Relaxed point defects in GeSn2O6 (P21/c)

Each is one defect in a periodic cell, named by the atoms that it adds and removes. Nearby atoms may have rearranged, and its site needn't be the most stable one. Unless it was free, the lattice is the bulk crystal's, which may come from another functional.

Ge in place of one O atom (Ge11O59Sn20, charge +5, atomic moments summing to 0.7 μB), loosely relaxed in r2SCAN:
90
Lattice="-8.0164 0 5.5127 -7.4264 -4.666 -5.5844 -0.295 -9.3319 5.5485" pbc="T T T"
Ge -7.532 -7.046 -2.875
O -5.884 -6.211 -2.687
O -4.261 -3.798 -2.109
Sn -10.097 -4.679 -1.923
O -8.316 -10.271 -1.62
O -8.272 -5.602 -1.612
O -6.969 -7.95 -1.252
Sn -4.931 -2.25 -1.082
Sn -5.137 -7.068 -0.974
O -11.003 -6.059 -0.729
O -3.232 -1.351 -0.722
O -9.39 -8.465 -0.202
O -9.127 -3.677 -0.223
Ge -7.713 -9.274 -0.097
Ge -7.64 -2.382 -0.08
O -13.783 -5.499 0.018
O -6.071 -10.169 0.131
O -6.026 -5.511 0.052
Ge -7.782 -5.117 0.068
O -12.179 -7.918 0.666
O -4.361 -7.894 0.709
O -4.402 -3.161 0.651
Sn -10.357 -11.667 0.876
Sn -10.362 -7.117 0.938
Sn -2.51 -2.306 0.928
O -8.55 -10.594 1.078
O -0.73 -1.32 1.223
O -8.594 -6.082 1.283
O -7.134 -3.661 1.281
O -7.071 -13.027 1.512
O -7.137 -8.318 1.51
Sn -13.012 -4.762 1.749
Sn -13.068 -9.345 1.798
Sn -5.341 -9.241 1.806
Sn -5.273 -4.609 1.77
O -11.211 -10.257 2.009
O -11.172 -5.6 2
O -3.466 -5.515 2.005
O -3.476 -0.883 2.02
Ge -7.832 -11.6 2.349
O -9.464 -12.435 2.614
O -9.527 -7.934 2.646
O -9.529 -3.205 2.623
O -1.811 -3.108 2.657
O -13.914 -10.861 2.846
Ge -7.886 -7.027 2.769
O -6.232 -6.111 2.813
O -6.248 -1.546 2.838
O -6.251 -10.866 2.874
Ge -7.966 -2.271 2.976
O -4.539 -3.743 3.449
O -12.219 -13.08 3.452
O -12.259 -8.486 3.451
O -4.602 -8.424 3.502
Sn -10.459 -9.417 3.694
Sn -2.723 -9.207 3.709
Sn -10.408 -4.743 3.665
Sn -2.687 -4.649 3.669
O -8.624 -5.705 3.977
O -8.68 -0.93 3.974
O -8.557 -10.447 4.137
O -7.192 -7.967 4.249
O -15.001 -12.654 4.26
O -7.26 -3.341 4.297
Sn -5.427 -6.899 4.544
Sn -13.208 -11.695 4.569
Sn -5.434 -2.337 4.572
O -11.329 -10.82 4.836
O -11.37 -6.102 4.762
O -3.593 -6.09 4.777
O -9.704 -8.488 5.373
O -1.958 -8.464 5.445
O -9.694 -3.847 5.37
Ge -0.3 -9.327 5.542
Ge -7.983 -8.98 5.503
Ge -8.028 -4.689 5.524
O -6.352 -5.49 5.642
O -6.502 -10.305 5.661
O -12.434 -12.636 6.212
O -4.748 -7.934 6.202
Sn -10.57 -6.926 6.419
Sn -10.729 -11.674 6.571
O -8.75 -6.034 6.718
O -8.81 -10.747 6.752
O -7.402 -8.34 7.094
O -7.426 -3.706 7.063
Sn -5.615 -9.315 7.416
O -11.573 -10.243 7.653
O -9.834 -7.793 8.128
Ge -8.184 -6.938 8.331
